Relaxed structures from a DFT study of CHC adsorbed on Mo(110)

They can include metastable forms and reference structures, such as a clean host or a free molecule. Learned potentials proposed many of the starting structures, and made any amorphous part.

A slab (C2HMo64), relaxed in rev-vdW-DF2 with the first 32 atoms held:
67
Lattice="10.9074 0 0 -3.6358 10.2836 0 0 0 22.5" pbc="T T F"
Mo 0 0 6
Mo 2.727 0 6
Mo 5.454 0 6
Mo 8.181 0 6
Mo -0.909 2.571 6
Mo 1.818 2.571 6
Mo 4.545 2.571 6
Mo 7.272 2.571 6
Mo -1.818 5.142 6
Mo 0.909 5.142 6
Mo 3.636 5.142 6
Mo 6.363 5.142 6
Mo -2.727 7.713 6
Mo 0 7.713 6
Mo 2.727 7.713 6
Mo 5.454 7.713 6
Mo 0.909 1.285 8.226
Mo 3.636 1.285 8.226
Mo 6.363 1.285 8.226
Mo 9.089 1.285 8.226
Mo 0 3.856 8.226
Mo 2.727 3.856 8.226
Mo 5.454 3.856 8.226
Mo 8.181 3.856 8.226
Mo -0.909 6.427 8.226
Mo 1.818 6.427 8.226
Mo 4.545 6.427 8.226
Mo 7.272 6.427 8.226
Mo -1.818 8.998 8.226
Mo 0.909 8.998 8.226
Mo 3.636 8.998 8.226
Mo 6.363 8.998 8.226
Mo 7.291 2.593 10.435
Mo -0.014 7.687 10.434
Mo 5.451 0.001 10.471
Mo 8.175 0.006 10.48
Mo 10.905 0 10.453
Mo -0.906 2.57 10.462
Mo 1.817 2.571 10.459
Mo 4.551 2.571 10.479
Mo -1.819 5.142 10.467
Mo 0.911 5.139 10.462
Mo 3.635 5.144 10.453
Mo 6.361 5.142 10.463
Mo -2.728 7.714 10.463
Mo 2.719 7.715 10.479
Mo 5.455 7.712 10.455
Mo -0.907 10.277 10.479
Mo 0.891 1.288 12.614
Mo 6.381 1.306 12.635
Mo 9.127 1.276 12.605
Mo 8.171 3.841 12.591
Mo -0.011 3.864 12.6
Mo 2.718 3.872 12.614
Mo 5.444 3.869 12.59
Mo -0.899 6.441 12.591
Mo 1.839 6.395 12.605
Mo 4.541 6.428 12.605
Mo 7.28 6.42 12.594
Mo -1.834 9.002 12.59
Mo 0.895 8.973 12.634
Mo 6.36 9.001 12.606
Mo 3.552 1.344 12.716
Mo 3.675 8.97 12.662
C 4.879 0.405 13.91
C 2.37 9.892 14.164
H 2.709 9.652 15.185

A slab (C2HMo64), relaxed in rev-vdW-DF2 with the first 32 atoms held:
67
Lattice="10.9074 0 0 -3.6358 10.2836 0 0 0 22.5" pbc="T T F"
Mo 0 0 6
Mo 2.727 0 6
Mo 5.454 0 6
Mo 8.181 0 6
Mo -0.909 2.571 6
Mo 1.818 2.571 6
Mo 4.545 2.571 6
Mo 7.272 2.571 6
Mo -1.818 5.142 6
Mo 0.909 5.142 6
Mo 3.636 5.142 6
Mo 6.363 5.142 6
Mo -2.727 7.713 6
Mo 0 7.713 6
Mo 2.727 7.713 6
Mo 5.454 7.713 6
Mo 0.909 1.285 8.226
Mo 3.636 1.285 8.226
Mo 6.363 1.285 8.226
Mo 9.089 1.285 8.226
Mo 0 3.856 8.226
Mo 2.727 3.856 8.226
Mo 5.454 3.856 8.226
Mo 8.181 3.856 8.226
Mo -0.909 6.427 8.226
Mo 1.818 6.427 8.226
Mo 4.545 6.427 8.226
Mo 7.272 6.427 8.226
Mo -1.818 8.998 8.226
Mo 0.909 8.998 8.226
Mo 3.636 8.998 8.226
Mo 6.363 8.998 8.226
Mo 9.998 2.553 10.442
Mo 3.654 5.129 10.444
Mo 6.363 5.138 10.45
Mo 8.165 7.723 10.446
Mo -0.002 0.008 10.451
Mo 2.729 0.004 10.478
Mo 5.45 0.004 10.466
Mo 1.806 2.576 10.483
Mo 4.545 2.563 10.456
Mo 7.267 2.569 10.469
Mo 0.898 5.136 10.475
Mo 9.087 5.121 10.459
Mo 0.004 7.721 10.487
Mo 2.73 7.716 10.456
Mo 5.454 7.713 10.452
Mo 4.542 10.282 10.469
Mo 3.649 1.236 12.617
Mo 0.908 1.334 12.623
Mo 6.336 1.255 12.594
Mo 9.127 1.32 12.59
Mo 2.824 3.812 12.601
Mo 5.447 3.85 12.611
Mo 8.184 3.861 12.579
Mo 1.951 6.372 12.617
Mo 4.571 6.424 12.601
Mo 7.25 6.449 12.612
Mo -1.067 6.552 12.623
Mo 3.645 8.997 12.587
Mo 6.362 9.011 12.608
Mo -1.909 9.078 12.613
Mo 0.054 3.987 12.743
Mo 0.853 8.888 12.69
C 0.382 5.607 13.932
C 0.51 6.998 14.156
H 0.506 7.474 15.147
